Relaxed surfaces of MoP2 (Cmc21)

Miller indices refer to the conventional cell with roughly a = 3.1 Å, b = 11.2 Å, c = 5.0 Å. A slab's termination, or an adsorbate's site, needn't be the most stable one. Unless it was free, the lattice is the bulk crystal's, which may come from another functional.

A (010) slab with H added as an adsorbate (HMo16P32), relaxed in r2SCAN with the first 24 atoms held:
49
Lattice="6.3239 5.0012 0 -6.3239 5.0012 0 0 0 24.6685" pbc="T T F"
P -3.162 3.554 6.044
P 0 3.554 6.044
P 3.162 3.554 6.044
P 0 8.555 6.044
Mo -4.743 4.952 7.314
Mo -1.581 4.952 7.314
Mo 1.581 4.952 7.314
Mo 4.743 4.952 7.314
P 0 1.894 7.475
P -3.162 6.895 7.475
P 0 6.895 7.475
P 3.162 6.895 7.475
P -3.162 4.4 9.092
P 0 4.4 9.092
P 3.162 4.4 9.092
P 0 9.402 9.092
Mo -1.581 2.484 9.314
Mo 1.581 2.484 9.314
Mo -1.581 7.485 9.314
Mo 1.581 7.485 9.314
P 0 0.981 10.544
P -3.162 5.982 10.544
P 0 5.982 10.544
P 3.162 5.982 10.544
P -1.579 3.486 11.631
P 1.579 3.486 11.631
P -1.587 8.489 11.629
P 1.587 8.489 11.629
Mo 0 9.993 12.842
Mo -3.156 4.992 12.857
Mo 0 4.993 12.862
Mo 3.156 4.992 12.857
P -1.612 1.89 13.068
P 1.612 1.89 13.068
P -1.58 6.912 13.083
P 1.58 6.912 13.083
P -4.733 4.445 14.719
P -1.572 4.393 14.723
P 1.572 4.393 14.723
P 4.733 4.445 14.719
Mo 0 2.483 14.824
Mo 0 7.486 14.848
Mo -3.152 7.464 14.854
Mo 3.152 7.464 14.854
P -1.576 6.077 16.113
P 1.576 6.077 16.113
P -4.732 6.074 16.179
P 4.732 6.074 16.179
H 0 3.072 16.428

A (010) slab with H added as an adsorbate (HMo16P32), relaxed in r2SCAN with the first 24 atoms held:
49
Lattice="6.3239 5.0012 0 -6.3239 5.0012 0 0 0 24.6685" pbc="T T F"
P -3.162 3.554 6.044
P 0 3.554 6.044
P 3.162 3.554 6.044
P 0 8.555 6.044
Mo -4.743 4.952 7.314
Mo -1.581 4.952 7.314
Mo 1.581 4.952 7.314
Mo 4.743 4.952 7.314
P 0 1.894 7.475
P -3.162 6.895 7.475
P 0 6.895 7.475
P 3.162 6.895 7.475
P -3.162 4.4 9.092
P 0 4.4 9.092
P 3.162 4.4 9.092
P 0 9.402 9.092
Mo -1.581 2.484 9.314
Mo 1.581 2.484 9.314
Mo -1.581 7.485 9.314
Mo 1.581 7.485 9.314
P 0 0.981 10.544
P -3.162 5.982 10.544
P 0 5.982 10.544
P 3.162 5.982 10.544
P -1.577 3.485 11.626
P 1.581 3.485 11.628
P -1.584 8.486 11.626
P 1.581 8.478 11.624
Mo -3.16 4.982 12.856
Mo 0 4.993 12.86
Mo 3.163 4.993 12.86
Mo -0.001 9.983 12.856
P -1.581 1.902 13.073
P 1.581 1.895 13.075
P -1.58 6.903 13.073
P 1.581 6.892 13.074
P -4.743 4.329 14.673
P -1.592 4.432 14.706
P 1.581 4.409 14.713
P 4.755 4.431 14.706
Mo 0.001 2.471 14.83
Mo -3.162 7.472 14.831
Mo -0.012 7.442 14.859
Mo 3.175 7.442 14.859
P -4.743 6.062 15.996
P -1.602 6.079 16.178
P 1.581 6.071 16.155
P 4.765 6.079 16.178
H -4.745 5.575 17.328

A (010) slab with S added as an adsorbate (Mo16P32S), relaxed in r2SCAN with the first 24 atoms held:
49
Lattice="6.3239 5.0012 0 -6.3239 5.0012 0 0 0 24.6685" pbc="T T F"
P -3.162 3.554 6.044
P 0 3.554 6.044
P 3.162 3.554 6.044
P 0 8.555 6.044
Mo -4.743 4.952 7.314
Mo -1.581 4.952 7.314
Mo 1.581 4.952 7.314
Mo 4.743 4.952 7.314
P 0 1.894 7.475
P -3.162 6.895 7.475
P 0 6.895 7.475
P 3.162 6.895 7.475
P -3.162 4.4 9.092
P 0 4.4 9.092
P 3.162 4.4 9.092
P 0 9.402 9.092
Mo -1.581 2.484 9.314
Mo 1.581 2.484 9.314
Mo -1.581 7.485 9.314
Mo 1.581 7.485 9.314
P 0 0.981 10.544
P -3.162 5.982 10.544
P 0 5.982 10.544
P 3.162 5.982 10.544
P -1.581 3.485 11.625
P 1.584 3.483 11.637
P -1.581 8.486 11.625
P 1.578 8.484 11.637
Mo -3.169 5 12.849
Mo 0.007 5 12.849
Mo 3.164 4.984 12.861
Mo -0.002 9.986 12.861
P -1.581 1.915 13.1
P 1.57 1.896 13.084
P -1.581 6.891 13.074
P 1.592 6.897 13.084
P 4.743 4.298 14.617
P -1.581 4.446 14.672
P -4.719 4.431 14.752
P 1.557 4.431 14.752
Mo -3.179 7.432 14.845
Mo 0.017 7.432 14.845
Mo -3.093 2.499 14.874
Mo -0.069 2.499 14.874
P -1.581 6.06 16.123
P 4.743 5.993 16.17
P -4.789 6.071 16.196
P 1.627 6.071 16.196
S -1.581 2.962 16.982
